Relaxed point defects in GaAl4Sb5 (R3m)

Each is one defect in a periodic cell, named by the atoms that it adds and removes. Nearby atoms may have rearranged, and its site needn't be the most stable one. Unless it was free, the lattice is the bulk crystal's, which may come from another functional.

One interstitial Sb atom (Al28Ga7Sb36, charge -1), relaxed in r2SCAN:
71
Lattice="-8.7246 -7.5557 0 2.1812 -11.3336 0 0 -2.5186 17.8061" pbc="T T T"
Ga -6.543 -18.883 0.029
Ga -4.374 -15.106 0.01
Ga -2.227 -11.358 0.048
Ga -6.554 -11.3 0.026
Sb -2.198 -8.826 0.841
Sb 0.003 -5.063 0.829
Sb -4.303 -5.01 0.79
Sb -6.543 -16.378 0.893
Sb -4.391 -12.614 0.915
Sb 0.001 -12.597 0.879
Sb -6.54 -8.806 0.919
Al -4.215 -4.947 3.433
Al -2.253 -8.833 3.488
Al -0.001 -5.102 3.482
Al -6.538 -16.397 3.58
Al -4.387 -12.6 3.579
Al 0.006 -12.58 3.553
Al -6.6 -8.791 3.601
Sb -6.367 -6.193 4.275
Sb -2.171 -13.825 4.444
Sb -4.415 -10.078 4.429
Sb -0.074 -10.05 4.401
Sb -2.159 -6.342 4.411
Sb -0.033 -2.63 4.399
Sb -6.546 -13.882 4.451
Sb -6.156 -18.712 6.586
Al -4.003 -17.409 6.999
Al -6.545 -13.82 7.125
Al -2.151 -13.808 7.13
Al -4.46 -10.103 7.097
Al 0.067 -10.114 7.118
Al -2.132 -6.404 7.095
Al -0.07 -2.494 7.124
Sb -4.329 -15.013 8.041
Sb -6.621 -11.301 8.015
Sb -2.231 -11.275 7.967
Sb -4.287 -7.611 8.02
Sb 0.081 -7.61 8.017
Sb -2.215 -3.904 7.953
Sb 1.162 -11.952 8.892
Al -2.162 -3.735 10.649
Al -4.323 -15.076 10.711
Al -6.538 -11.31 10.678
Al -2.133 -11.327 10.664
Al -4.319 -7.532 10.691
Al 0.021 -7.538 10.686
Al -6.522 -18.852 11.12
Sb -2.145 -16.358 11.576
Sb -4.334 -12.557 11.579
Sb -6.455 -8.82 11.642
Sb -2.141 -8.816 11.58
Sb 0.018 -5.014 11.564
Sb -6.506 -16.277 11.668
Sb -0.063 -12.644 11.811
Al 0.015 -5.011 14.235
Al -2.184 -16.371 14.25
Al -6.538 -16.327 14.322
Al -4.364 -12.574 14.256
Al -6.527 -8.813 14.297
Al -2.172 -8.813 14.254
Al -0.058 -12.641 14.435
Sb -2.153 -6.285 15.096
Sb -4.357 -17.63 15.16
Sb -2.24 -13.895 15.217
Sb -6.537 -13.817 15.18
Sb -4.346 -10.071 15.161
Sb 0.008 -10.085 15.151
Sb 0.017 -2.523 15.184
Ga -2.149 -6.258 17.737
Ga -4.376 -10.063 17.803
Ga -0.005 -10.081 17.79

One interstitial Sb atom (Al28Ga7Sb36, charge -3), loosely relaxed in r2SCAN:
71
Lattice="-8.7246 -7.5557 0 2.1812 -11.3336 0 0 -2.5186 17.8061" pbc="T T T"
Ga -4.384 -7.525 0.005
Ga 2.08 -11.301 0.138
Sb -4.386 -4.993 0.833
Sb -6.532 -16.314 0.902
Sb -4.387 -12.549 0.865
Sb -6.566 -8.778 0.883
Sb -2.182 -8.777 0.886
Sb 0.015 -4.996 0.863
Sb -0.062 -12.596 0.96
Al -6.534 -16.323 3.549
Al -4.369 -12.558 3.535
Al -6.519 -8.778 3.537
Al -2.165 -8.795 3.533
Al -4.358 -4.998 3.489
Al 0.041 -5.004 3.513
Al -0.015 -12.609 3.59
Sb -4.339 -17.6 4.424
Sb 0.018 -10.069 4.406
Sb -2.154 -6.248 4.355
Sb 0.045 -2.498 4.435
Sb -6.524 -13.832 4.489
Sb -2.203 -13.848 4.458
Sb -4.341 -10.05 4.452
Al -2.144 -6.225 7.021
Al -4.344 -17.573 7.108
Al -2.206 -13.829 7.131
Al -4.351 -10.044 7.127
Al 0.005 -10.047 7.074
Al 0.048 -2.468 7.108
Al -6.518 -13.818 7.183
Sb -4.291 -7.498 7.916
Sb -6.531 -18.838 7.971
Sb -2.166 -11.315 8.005
Sb -0.022 -7.546 7.963
Sb -2.137 -3.714 7.959
Sb -4.343 -15.104 8.074
Sb -6.511 -11.301 8.058
Al -4.072 -7.27 10.546
Al -6.628 -18.614 10.621
Al -0.378 -7.637 10.616
Al -1.901 -3.495 10.617
Al -4.289 -15.546 10.736
Al -6.445 -11.731 10.706
Al -2.264 -11.45 10.677
Sb -6.831 -16.128 11.508
Sb -1.748 -16.146 11.547
Sb -4.262 -12.93 11.548
Sb -0.08 -5.189 11.476
Sb -4.222 -18.386 11.576
Sb 0.036 -12.407 11.581
Sb -2.404 -8.983 11.618
Sb -7.388 -9.779 12.112
Al 0.049 -4.906 14.147
Al -6.582 -16.32 14.154
Al -2.096 -16.336 14.181
Al -4.339 -12.584 14.203
Al 0.042 -12.57 14.27
Al -2.182 -8.773 14.271
Al -6.54 -8.847 14.374
Sb -4.343 -17.585 15.032
Sb -6.537 -13.812 15.092
Sb -2.152 -13.837 15.134
Sb 0.019 -10.045 15.13
Sb -2.106 -6.244 15.113
Sb -4.323 -10.081 15.167
Sb -0.017 -2.501 15.329
Ga -4.39 -17.558 17.711
Ga -6.565 -13.787 17.75
Ga -2.204 -13.808 17.801
Ga -0.004 -10.03 17.796
Ga -2.189 -6.258 17.782

One interstitial Sb atom (Al28Ga7Sb36, charge +2, atomic moments summing to 0.5 μB), relaxed in r2SCAN:
71
Lattice="-8.7246 -7.5557 0 2.1812 -11.3336 0 0 -2.5186 17.8061" pbc="T T T"
Sb 0.008 -12.423 0.796
Sb -6.536 -16.321 0.898
Sb -4.36 -12.536 0.882
Sb -6.542 -8.753 0.883
Sb -2.173 -8.784 0.925
Sb -4.411 -5.025 0.858
Sb 0.055 -5.032 0.854
Sb -2.187 -3.824 2.582
Al -4.359 -12.581 3.539
Al 0.011 -12.476 3.542
Al -6.536 -8.858 3.541
Al -6.553 -16.386 3.561
Al -2.205 -8.881 3.592
Al -4.453 -5.182 3.666
Al 0.067 -5.192 3.66
Sb -4.454 -17.715 4.52
Sb -6.438 -13.912 4.509
Sb -2.197 -13.877 4.492
Sb -4.374 -10.107 4.486
Sb 0.009 -10.032 4.52
Sb 0.017 -2.563 4.501
Sb -2.191 -6.441 4.609
Al -4.386 -17.649 7.197
Al -6.538 -13.858 7.187
Al -2.173 -13.873 7.2
Al -4.375 -10.084 7.162
Al -0.006 -10.077 7.194
Al -0.024 -2.536 7.206
Al -2.188 -6.343 7.276
Sb -4.358 -15.132 8.046
Sb -2.185 -11.35 8.027
Sb -6.545 -11.344 8.033
Sb -6.556 -18.911 8.064
Sb -4.387 -7.588 8.064
Sb 0.027 -7.577 8.075
Sb -2.182 -3.81 8.07
Al -6.552 -18.892 10.737
Al -4.371 -15.104 10.719
Al -6.544 -11.321 10.707
Al -2.189 -11.344 10.702
Al -4.375 -7.559 10.73
Al 0.009 -7.556 10.741
Al -2.187 -3.77 10.739
Sb -6.534 -16.379 11.61
Sb -2.189 -16.372 11.58
Sb -4.365 -12.591 11.588
Sb -0.005 -12.593 11.601
Sb -6.542 -8.818 11.604
Sb -2.177 -8.831 11.57
Sb 0.014 -5.034 11.577
Al -2.22 -16.33 14.238
Al -2.178 -8.849 14.23
Al 0.04 -4.998 14.232
Al -6.538 -16.361 14.276
Al -4.37 -12.572 14.254
Al -0.004 -12.575 14.263
Al -6.535 -8.799 14.263
Sb -2.173 -6.29 14.965
Sb -6.537 -13.846 15.144
Sb -2.184 -13.829 15.127
Sb 0.012 -2.497 15.118
Sb -4.352 -17.626 15.153
Sb -4.353 -10.064 15.152
Sb 0.011 -10.065 15.151
Ga -2.187 -6.155 17.563
Ga -6.498 -21.304 17.744
Ga -4.421 -17.527 17.788
Ga -2.243 -13.756 17.754
Ga -6.51 -13.747 17.783
Ga -4.337 -10.084 17.792
Ga -0.026 -10.082 17.789

Sb in place of one Ga atom (Al64Ga15Sb81, charge +2), relaxed in r2SCAN:
160
Lattice="-17.4492 0 0 -8.7246 -15.1115 0 -8.7246 5.0372 17.8061" pbc="T T T"
Sb -8.724 -15.103 0.001
Sb -21.799 -12.578 0.889
Sb -17.457 -12.589 0.879
Sb -13.118 -12.575 0.89
Sb -8.737 -12.397 0.929
Sb -19.633 -8.815 0.879
Sb -15.273 -8.812 0.877
Sb -10.905 -8.792 0.88
Sb -6.543 -8.789 0.88
Sb -17.453 -5.064 0.89
Sb -13.068 -5.041 0.879
Sb -8.721 -5.034 0.872
Sb -4.376 -5.042 0.879
Sb -15.11 -1.358 0.927
Sb -10.888 -1.266 0.878
Sb -6.556 -1.264 0.878
Sb -2.337 -1.347 0.93
Al -19.626 -8.818 3.55
Al -15.271 -8.817 3.549
Al -8.722 -5.037 3.545
Al -26.176 -12.596 3.625
Al -21.8 -12.585 3.563
Al -17.45 -12.588 3.55
Al -13.102 -12.584 3.563
Al -23.985 -8.812 3.553
Al -10.913 -8.813 3.554
Al -17.449 -5.054 3.563
Al -21.807 -5.044 3.553
Al -13.088 -5.045 3.554
Al -19.622 -1.255 3.626
Al -15.273 -1.259 3.625
Al -10.899 -1.253 3.552
Al -6.547 -1.253 3.551
Sb -19.627 -13.851 4.443
Sb -15.273 -13.852 4.444
Sb -21.81 -10.069 4.443
Sb -17.449 -10.074 4.443
Sb -13.088 -10.069 4.445
Sb -8.725 -10.06 4.443
Sb -19.633 -6.3 4.443
Sb -15.265 -6.3 4.444
Sb -10.902 -6.294 4.44
Sb -6.542 -6.294 4.44
Sb -13.075 -2.524 4.441
Sb -8.723 -2.519 4.438
Sb -4.371 -2.523 4.44
Sb -23.982 -13.844 4.453
Sb -10.921 -13.842 4.456
Sb -17.449 -2.535 4.457
Al -26.173 -10.073 7.126
Al -21.811 -10.073 7.119
Al -17.449 -10.074 7.117
Al -13.087 -10.074 7.12
Al -23.992 -6.296 7.116
Al -19.631 -6.297 7.119
Al -15.267 -6.297 7.12
Al -10.905 -6.296 7.116
Al -21.811 -2.518 7.124
Al -17.449 -2.519 7.141
Al -13.085 -2.519 7.125
Al -8.724 -2.519 7.114
Al -19.632 1.261 7.14
Al -15.269 1.259 7.138
Al -10.905 1.259 7.119
Al -6.544 1.259 7.119
Sb -28.356 -11.329 8.008
Sb -23.992 -11.331 8.006
Sb -19.631 -11.333 8.003
Sb -15.268 -11.334 8.005
Sb -26.173 -7.553 8.003
Sb -21.812 -7.555 8.004
Sb -17.449 -7.555 8.004
Sb -13.086 -7.555 8.003
Sb -23.994 -3.777 8.001
Sb -19.633 -3.779 8.007
Sb -15.266 -3.779 8.008
Sb -10.903 -3.778 8.003
Sb -21.814 0 8.008
Sb -17.451 0.001 8.014
Sb -13.085 0 8.007
Sb -8.724 0 8.003
Al -28.351 -11.33 10.682
Al -23.998 -11.33 10.68
Al -19.64 -11.337 10.675
Al -15.261 -11.337 10.676
Al -26.175 -7.551 10.677
Al -21.823 -7.548 10.677
Al -17.451 -7.545 10.675
Al -13.077 -7.549 10.676
Al -23.997 -3.778 10.675
Al -19.635 -3.773 10.68
Al -15.265 -3.773 10.682
Al -10.905 -3.778 10.677
Al -21.812 -0.004 10.681
Al -17.45 0.002 10.69
Al -13.089 -0.003 10.681
Al -8.726 -0.011 10.676
Sb -28.354 -8.813 11.571
Sb -23.997 -8.813 11.57
Sb -19.632 -8.813 11.561
Sb -15.27 -8.813 11.557
Sb -26.176 -5.035 11.569
Sb -21.815 -5.032 11.568
Sb -17.451 -5.03 11.567
Sb -13.087 -5.034 11.571
Sb -23.993 -1.26 11.569
Sb -19.632 -1.257 11.575
Sb -15.269 -1.257 11.575
Sb -10.908 -1.259 11.57
Sb -21.808 2.517 11.567
Sb -17.45 2.521 11.575
Sb -13.092 2.519 11.568
Sb -8.726 2.521 11.557
Al -28.341 -8.803 14.243
Al -24.012 -8.803 14.241
Al -19.703 -8.771 14.228
Al -15.2 -8.773 14.225
Al -26.177 -5.036 14.243
Al -21.834 -5.026 14.239
Al -17.451 -5.017 14.236
Al -13.073 -5.027 14.242
Al -23.997 -1.278 14.24
Al -19.632 -1.258 14.248
Al -15.267 -1.257 14.248
Al -10.907 -1.275 14.242
Al -8.725 2.44 14.225
Al -21.796 2.511 14.237
Al -17.449 2.523 14.248
Al -13.102 2.513 14.238
Sb -17.452 -10.071 14.961
Sb -30.521 -10.081 15.127
Sb -26.177 -10.074 15.139
Sb -21.833 -10.079 15.126
Sb -28.356 -6.293 15.139
Sb -24 -6.292 15.138
Sb -19.637 -6.27 15.123
Sb -15.271 -6.274 15.127
Sb -26.177 -2.519 15.138
Sb -21.812 -2.514 15.136
Sb -17.45 -2.51 15.137
Sb -13.091 -2.515 15.136
Sb -23.978 1.249 15.124
Sb -19.625 1.259 15.138
Sb -15.273 1.26 15.138
Sb -10.923 1.252 15.127
Ga -26.175 -10.06 17.788
Ga -30.465 -10.028 17.768
Ga -21.883 -10.022 17.767
Ga -28.346 -6.285 17.788
Ga -24.022 -6.282 17.788
Ga -19.72 -6.255 17.762
Ga -32.65 -6.25 17.768
Ga -26.18 -2.539 17.787
Ga -21.827 -2.523 17.785
Ga -17.449 -2.51 17.784
Ga -13.076 -2.522 17.785
Ga -28.351 1.176 17.768
Ga -24.002 1.168 17.763
Ga -19.621 1.26 17.786
Ga -15.271 1.26 17.786

Sb in place of one Al atom (Al63Ga16Sb81, charge +2), relaxed in r2SCAN:
160
Lattice="-17.4492 0 0 -8.7246 -15.1115 0 -8.7246 5.0372 17.8061" pbc="T T T"
Ga -10.901 -11.324 -0.001
Ga -6.552 -11.323 0
Ga -13.075 -7.541 0.009
Ga -4.385 -7.545 0.012
Ga -15.263 -3.772 -0.001
Ga -2.195 -3.775 0.003
Ga -13.085 -0.006 0
Ga -8.725 -0.022 0.01
Ga -4.367 -0.01 0.002
Ga -19.621 -11.326 0.096
Ga -15.278 -11.33 0.095
Ga -17.455 -7.562 0.094
Sb -21.826 -12.597 0.878
Sb -17.45 -12.617 0.902
Sb -13.072 -12.601 0.88
Sb -8.726 -12.592 0.874
Sb -19.654 -8.8 0.903
Sb -15.252 -8.801 0.899
Sb -10.905 -8.812 0.88
Sb -6.554 -8.812 0.882
Sb -17.451 -5.017 0.88
Sb -13.088 -5.027 0.881
Sb -8.726 -5.035 0.876
Sb -4.367 -5.03 0.882
Sb -15.269 -1.254 0.875
Sb -10.91 -1.261 0.882
Sb -6.541 -1.264 0.883
Sb -2.18 -1.257 0.876
Al -26.174 -12.594 3.549
Al -8.723 -5.038 3.549
Al -15.267 -1.259 3.549
Al -21.811 -12.592 3.56
Al -17.45 -12.595 3.58
Al -13.086 -12.593 3.56
Al -23.994 -8.816 3.555
Al -19.633 -8.813 3.581
Al -15.268 -8.813 3.579
Al -10.906 -8.817 3.554
Al -21.811 -5.037 3.556
Al -17.448 -5.035 3.561
Al -13.086 -5.037 3.555
Al -19.629 -1.259 3.551
Al -10.904 -1.26 3.556
Al -6.541 -1.26 3.556
Sb -23.994 -13.852 4.437
Sb -10.904 -13.853 4.439
Sb -21.816 -10.075 4.443
Sb -17.45 -10.073 4.448
Sb -13.085 -10.075 4.442
Sb -8.725 -10.076 4.438
Sb -19.63 -6.29 4.443
Sb -15.267 -6.291 4.443
Sb -10.904 -6.297 4.437
Sb -6.542 -6.297 4.438
Sb -17.448 -2.515 4.438
Sb -13.086 -2.518 4.438
Sb -8.723 -2.52 4.438
Sb -4.36 -2.518 4.439
Sb -10.91 1.257 4.443
Sb -6.54 1.258 4.443
Al -26.174 -10.087 7.11
Al -21.811 -10.08 7.116
Al -17.449 -10.073 7.123
Al -13.088 -10.08 7.115
Al -23.983 -6.302 7.108
Al -19.625 -6.294 7.116
Al -15.271 -6.295 7.116
Al -10.914 -6.304 7.107
Al -21.8 -2.512 7.111
Al -17.448 -2.516 7.111
Al -13.096 -2.514 7.11
Al -8.724 -2.508 7.108
Al -19.628 1.258 7.111
Al -15.27 1.257 7.11
Al -10.91 1.263 7.116
Al -6.539 1.263 7.116
Sb -28.357 -11.335 8.003
Sb -23.992 -11.336 8.002
Sb -19.63 -11.333 8.006
Sb -15.269 -11.333 8.007
Sb -26.173 -7.555 7.988
Sb -21.806 -7.558 7.998
Sb -17.448 -7.554 8.007
Sb -13.09 -7.559 8
Sb -23.993 -3.778 7.988
Sb -19.628 -3.777 8.003
Sb -15.269 -3.778 8.002
Sb -10.903 -3.78 7.99
Sb -21.811 0.003 8.002
Sb -17.449 0 8
Sb -13.088 0.002 8
Sb -8.725 0.006 7.999
Al -28.355 -11.352 10.672
Al -23.996 -11.354 10.67
Al -19.632 -11.332 10.676
Al -15.267 -11.332 10.677
Al -26.172 -7.637 10.654
Al -21.795 -7.563 10.665
Al -17.448 -7.554 10.677
Al -13.102 -7.564 10.667
Al -19.615 -3.765 10.672
Al -15.288 -3.766 10.671
Al -23.923 -3.736 10.655
Al -10.981 -3.735 10.656
Al -21.796 0.011 10.671
Al -17.452 0.001 10.671
Al -13.11 0.011 10.669
Al -8.727 0.02 10.665
Sb -26.176 -5.035 11.392
Sb -28.369 -8.824 11.562
Sb -23.976 -8.826 11.559
Sb -19.626 -8.816 11.576
Sb -15.272 -8.816 11.577
Sb -21.795 -5.044 11.562
Sb -17.452 -5.039 11.576
Sb -13.108 -5.045 11.563
Sb -19.63 -1.254 11.576
Sb -15.275 -1.256 11.575
Sb -23.995 -1.238 11.56
Sb -10.911 -1.236 11.558
Sb -21.815 2.523 11.576
Sb -17.451 2.516 11.575
Sb -13.085 2.522 11.574
Sb -8.726 2.527 11.576
Al -28.343 -8.885 14.223
Al -24.003 -8.893 14.219
Al -19.626 -8.815 14.247
Al -15.271 -8.815 14.248
Sb -26.172 -5.029 14.246
Al -21.756 -4.996 14.224
Al -17.449 -5.027 14.248
Al -13.144 -4.993 14.224
Al -15.29 -1.25 14.247
Al -23.932 -1.226 14.221
Al -19.621 -1.25 14.248
Al -10.983 -1.23 14.217
Al -21.803 2.518 14.247
Al -17.452 2.499 14.247
Al -13.098 2.511 14.245
Al -8.726 2.524 14.246
Sb -17.449 -10.073 15.143
Sb -19.623 -6.301 15.149
Sb -17.455 -2.518 15.148
Sb -23.996 1.274 15.149
Sb -19.634 1.26 15.149
Sb -15.27 1.26 15.149
Sb -30.544 -10.071 15.15
Sb -26.174 -10.096 15.159
Sb -21.8 -10.077 15.151
Sb -28.489 -6.374 15.216
Sb -23.856 -6.384 15.214
Sb -15.273 -6.301 15.15
Sb -21.802 -2.509 15.157
Sb -13.111 -2.507 15.159
Sb -26.184 -2.348 15.213
Sb -10.903 1.27 15.152
Ga -17.451 -10.072 17.798
Ga -17.454 -2.514 17.801
Ga -19.63 1.26 17.803
Ga -15.273 1.258 17.802

One interstitial Al atom (Al65Ga16Sb80, charge +3), relaxed in r2SCAN:
161
Lattice="-17.4492 0 0 -8.7246 -15.1115 0 -8.7246 5.0372 17.8061" pbc="T T T"
Sb -21.765 -12.573 0.836
Sb -8.78 -12.568 0.832
Sb -15.27 -1.3 0.835
Sb -17.43 -12.613 0.876
Sb -13.119 -12.612 0.877
Sb -19.639 -8.773 0.877
Sb -15.272 -8.814 0.872
Sb -10.9 -8.773 0.882
Sb -6.546 -8.776 0.881
Sb -13.05 -5.05 0.88
Sb -17.482 -5.049 0.878
Sb -8.716 -5.033 0.864
Sb -4.368 -5.033 0.865
Sb -10.87 -1.283 0.874
Sb -6.544 -1.263 0.863
Sb -2.218 -1.28 0.877
Al -23.993 -13.844 1.748
Al -13.098 -12.584 3.55
Al -23.992 -8.802 3.549
Al -15.269 -8.819 3.542
Al -21.807 -5.04 3.536
Al -8.722 -5.043 3.535
Al -19.642 -1.272 3.546
Al -10.886 -1.275 3.544
Al -6.54 -1.261 3.535
Al -26.241 -12.56 3.571
Al -21.745 -12.564 3.571
Al -17.439 -12.585 3.55
Al -19.615 -8.815 3.55
Al -10.923 -8.814 3.554
Al -17.443 -5.056 3.552
Al -13.091 -5.057 3.554
Al -15.265 -1.335 3.571
Sb -21.815 -10.055 4.437
Sb -17.447 -10.075 4.436
Sb -13.092 -10.075 4.438
Sb -8.721 -10.053 4.438
Sb -19.633 -6.297 4.434
Sb -15.268 -6.305 4.438
Sb -10.899 -6.296 4.436
Sb -6.54 -6.29 4.436
Sb -17.468 -2.53 4.438
Sb -13.062 -2.53 4.437
Sb -8.713 -2.528 4.432
Sb -4.367 -2.525 4.434
Sb -10.885 1.236 4.438
Sb -2.202 1.241 4.439
Sb -6.543 1.252 4.434
Sb -15.269 1.255 4.475
Al -26.191 -10.074 7.121
Al -21.793 -10.074 7.119
Al -17.443 -10.074 7.112
Al -13.093 -10.074 7.113
Al -23.99 -6.299 7.112
Al -19.627 -6.3 7.109
Al -15.267 -6.307 7.113
Al -10.905 -6.3 7.111
Al -21.812 -2.524 7.11
Al -17.442 -2.538 7.119
Al -13.09 -2.54 7.119
Al -8.721 -2.524 7.108
Al -19.643 1.267 7.121
Al -10.891 1.266 7.12
Al -6.543 1.256 7.109
Al -15.268 1.26 7.294
Sb -28.363 -11.333 8.002
Sb -23.992 -11.305 8.005
Sb -19.622 -11.333 8.001
Sb -15.268 -11.34 7.997
Sb -26.172 -7.556 7.997
Sb -21.809 -7.556 7.996
Sb -17.45 -7.557 7.998
Sb -13.083 -7.557 7.998
Sb -23.992 -3.781 8.002
Sb -19.631 -3.781 7.996
Sb -15.267 -3.789 8.001
Sb -10.901 -3.781 7.996
Sb -21.814 -0.006 7.996
Sb -17.472 -0.016 8.003
Sb -13.064 -0.017 7.999
Sb -8.721 -0.007 7.997
Al -28.355 -11.335 10.676
Al -23.993 -11.332 10.695
Al -19.633 -11.335 10.676
Al -15.27 -11.339 10.668
Al -26.174 -7.557 10.672
Al -21.813 -7.557 10.671
Al -17.453 -7.554 10.67
Al -13.085 -7.554 10.669
Al -23.996 -3.779 10.676
Al -19.633 -3.777 10.671
Al -15.272 -3.776 10.675
Al -10.909 -3.777 10.671
Al -21.812 -0.002 10.671
Al -17.451 0 10.693
Al -13.089 -0.001 10.691
Al -8.727 -0.002 10.671
Sb -15.268 -8.816 11.547
Sb -28.356 -8.815 11.558
Sb -23.994 -8.81 11.564
Sb -19.632 -8.815 11.559
Sb -26.179 -5.038 11.557
Sb -21.813 -5.038 11.557
Sb -17.452 -5.037 11.559
Sb -13.091 -5.036 11.557
Sb -23.994 -1.257 11.559
Sb -19.635 -1.261 11.562
Sb -15.27 -1.26 11.565
Sb -10.905 -1.261 11.561
Sb -21.813 2.518 11.558
Sb -17.451 2.52 11.565
Sb -13.088 2.519 11.565
Sb -8.727 2.518 11.557
Al -28.336 -8.826 14.226
Al -23.993 -8.814 14.236
Al -19.652 -8.826 14.227
Al -15.27 -8.816 14.212
Al -26.161 -5.029 14.228
Al -21.83 -5.03 14.228
Al -17.453 -5.016 14.227
Al -13.088 -5.013 14.225
Al -23.994 -1.278 14.23
Al -19.631 -1.262 14.233
Al -15.269 -1.25 14.238
Al -10.907 -1.26 14.233
Al -21.79 2.507 14.226
Al -17.442 2.515 14.238
Al -13.093 2.514 14.239
Al -8.744 2.505 14.225
Sb -30.538 -10.073 15.086
Sb -26.169 -10.079 15.122
Sb -21.819 -10.081 15.123
Sb -17.45 -10.075 15.085
Sb -28.363 -6.298 15.091
Sb -23.996 -6.3 15.126
Sb -19.63 -6.298 15.093
Sb -15.27 -6.298 15.088
Sb -26.18 -2.516 15.124
Sb -21.808 -2.517 15.123
Sb -17.448 -2.51 15.122
Sb -13.091 -2.508 15.122
Sb -23.991 1.267 15.095
Sb -19.621 1.255 15.12
Sb -15.268 1.261 15.132
Sb -10.914 1.256 15.122
Ga -28.177 -6.183 17.711
Ga -19.82 -6.182 17.714
Ga -15.273 -6.211 17.724
Ga -23.99 1.041 17.715
Ga -21.729 4.994 17.724
Ga -8.811 4.996 17.722
Ga -26.16 -10.081 17.764
Ga -21.83 -10.081 17.765
Ga -24.001 -6.278 17.77
Ga -26.161 -2.527 17.769
Ga -21.832 -2.531 17.767
Ga -17.45 -2.501 17.762
Ga -13.092 -2.5 17.764
Ga -19.612 1.247 17.761
Ga -10.922 1.249 17.764
Ga -15.267 1.263 17.779

Ga in place of one Sb atom (Al64Ga17Sb79, charge -2), relaxed in r2SCAN:
160
Lattice="-17.4492 0 0 -8.7246 -15.1115 0 -8.7246 5.0372 17.8061" pbc="T T T"
Ga -19.637 -11.342 0
Ga -15.247 -11.341 0.001
Ga -13.078 -7.552 -0.001
Ga -8.724 -7.561 0.002
Ga -4.369 -7.551 0.003
Ga -17.445 -7.54 0
Ga -10.912 -3.776 0.003
Ga -6.543 -3.776 0.002
Ga -8.724 -0.008 0.001
Sb -8.718 -12.653 0.864
Sb -21.823 -12.601 0.867
Sb -17.443 -12.591 0.874
Sb -13.064 -12.603 0.867
Sb -19.628 -8.814 0.873
Sb -15.265 -8.814 0.874
Sb -10.904 -8.828 0.871
Sb -6.542 -8.828 0.873
Sb -17.449 -5.015 0.865
Sb -13.099 -5.03 0.872
Sb -8.727 -5.037 0.873
Sb -4.354 -5.029 0.873
Sb -10.914 -1.254 0.874
Sb -6.534 -1.253 0.874
Sb -15.317 -1.223 0.859
Sb -2.131 -1.227 0.861
Al -26.171 -12.59 3.52
Al -21.814 -12.597 3.536
Al -17.447 -12.592 3.547
Al -13.08 -12.595 3.536
Al -23.993 -8.818 3.544
Al -19.63 -8.814 3.546
Al -15.266 -8.813 3.547
Al -10.902 -8.818 3.542
Al -21.811 -5.035 3.544
Al -17.448 -5.03 3.535
Al -13.086 -5.034 3.542
Al -8.722 -5.038 3.541
Al -19.632 -1.26 3.518
Al -15.263 -1.261 3.515
Al -10.906 -1.259 3.544
Al -6.539 -1.259 3.544
Sb -10.901 -13.853 4.438
Sb -19.63 -13.85 4.444
Sb -15.265 -13.849 4.443
Sb -21.81 -10.077 4.442
Sb -17.448 -10.073 4.447
Sb -13.087 -10.075 4.443
Sb -8.724 -10.077 4.446
Sb -19.627 -6.294 4.442
Sb -15.269 -6.293 4.442
Sb -10.904 -6.297 4.438
Sb -6.542 -6.298 4.441
Sb -17.447 -2.512 4.437
Sb -13.088 -2.516 4.445
Sb -8.722 -2.519 4.439
Sb -4.359 -2.517 4.446
Sb -15.269 1.257 4.438
Al -26.176 -10.075 7.119
Al -21.807 -10.076 7.119
Al -17.449 -10.073 7.126
Al -13.093 -10.075 7.119
Al -23.991 -6.297 7.114
Al -19.625 -6.299 7.119
Al -15.274 -6.298 7.119
Al -10.905 -6.295 7.112
Al -21.81 -2.517 7.119
Al -17.449 -2.519 7.109
Al -13.087 -2.516 7.118
Al -8.723 -2.518 7.113
Al -19.631 1.259 7.111
Al -15.267 1.261 7.11
Al -10.905 1.267 7.12
Al -6.544 1.267 7.119
Sb -28.36 -11.334 8.017
Sb -23.992 -11.333 8.016
Sb -19.63 -11.33 8.028
Sb -15.27 -11.33 8.031
Sb -26.174 -7.554 8.014
Sb -21.811 -7.554 8.009
Sb -17.45 -7.556 8.031
Sb -13.086 -7.552 8.008
Sb -23.992 -3.777 8.015
Sb -19.629 -3.777 8.017
Sb -15.269 -3.777 8.016
Sb -10.905 -3.776 8.015
Sb -21.813 0.004 8.018
Sb -17.448 0.001 8.013
Sb -13.086 0.004 8.016
Sb -8.724 0 8.007
Al -28.367 -11.335 10.698
Al -23.986 -11.333 10.697
Al -19.607 -11.318 10.714
Al -15.294 -11.319 10.717
Al -26.175 -7.559 10.694
Al -21.792 -7.567 10.691
Al -17.449 -7.583 10.717
Al -13.107 -7.566 10.69
Al -23.987 -3.776 10.696
Al -19.623 -3.785 10.698
Al -15.272 -3.783 10.698
Al -10.909 -3.772 10.696
Al -21.816 0.008 10.699
Al -17.451 0.001 10.692
Al -13.083 0.012 10.697
Al -8.724 0.024 10.689
Sb -28.36 -8.813 11.588
Sb -23.989 -8.811 11.588
Sb -19.639 -8.81 11.627
Sb -15.26 -8.81 11.628
Sb -26.174 -5.035 11.585
Sb -21.809 -5.043 11.589
Sb -17.447 -5.048 11.597
Sb -13.086 -5.041 11.588
Sb -23.998 -1.256 11.59
Sb -19.632 -1.26 11.589
Sb -15.266 -1.256 11.587
Sb -10.901 -1.252 11.588
Sb -21.824 2.525 11.598
Sb -17.451 2.522 11.588
Sb -13.078 2.529 11.596
Sb -8.727 2.512 11.627
Al -19.461 -8.919 14.337
Al -15.431 -8.911 14.339
Al -28.367 -8.828 14.275
Al -23.978 -8.828 14.275
Al -17.446 -5.064 14.287
Al -26.17 -5.036 14.27
Al -21.785 -5.044 14.277
Al -13.103 -5.042 14.275
Al -19.628 -1.258 14.273
Al -15.27 -1.259 14.271
Al -23.986 -1.237 14.278
Al -10.91 -1.239 14.275
Al -21.837 2.532 14.287
Al -17.452 2.516 14.271
Al -13.071 2.532 14.285
Al -8.734 2.716 14.337
Sb -26.173 -10.073 15.149
Sb -21.784 -10.051 15.133
Ga -17.443 -10.073 15.072
Sb -30.561 -10.049 15.133
Sb -28.355 -6.297 15.146
Sb -23.986 -6.297 15.146
Sb -19.631 -6.338 15.131
Sb -15.26 -6.332 15.134
Sb -26.172 -2.512 15.146
Sb -21.811 -2.519 15.148
Sb -17.449 -2.529 15.149
Sb -24.033 1.278 15.13
Sb -15.264 1.263 15.149
Sb -10.878 1.274 15.132
Sb -13.086 -2.518 15.15
Sb -19.642 1.266 15.15
Ga -17.452 -10.069 17.491
Ga -19.589 -6.315 17.786
Ga -15.3 -6.314 17.789
Ga -23.99 1.3 17.784
Ga -10.912 1.299 17.787
Ga -21.839 5.015 17.787
Ga -13.056 5.014 17.787
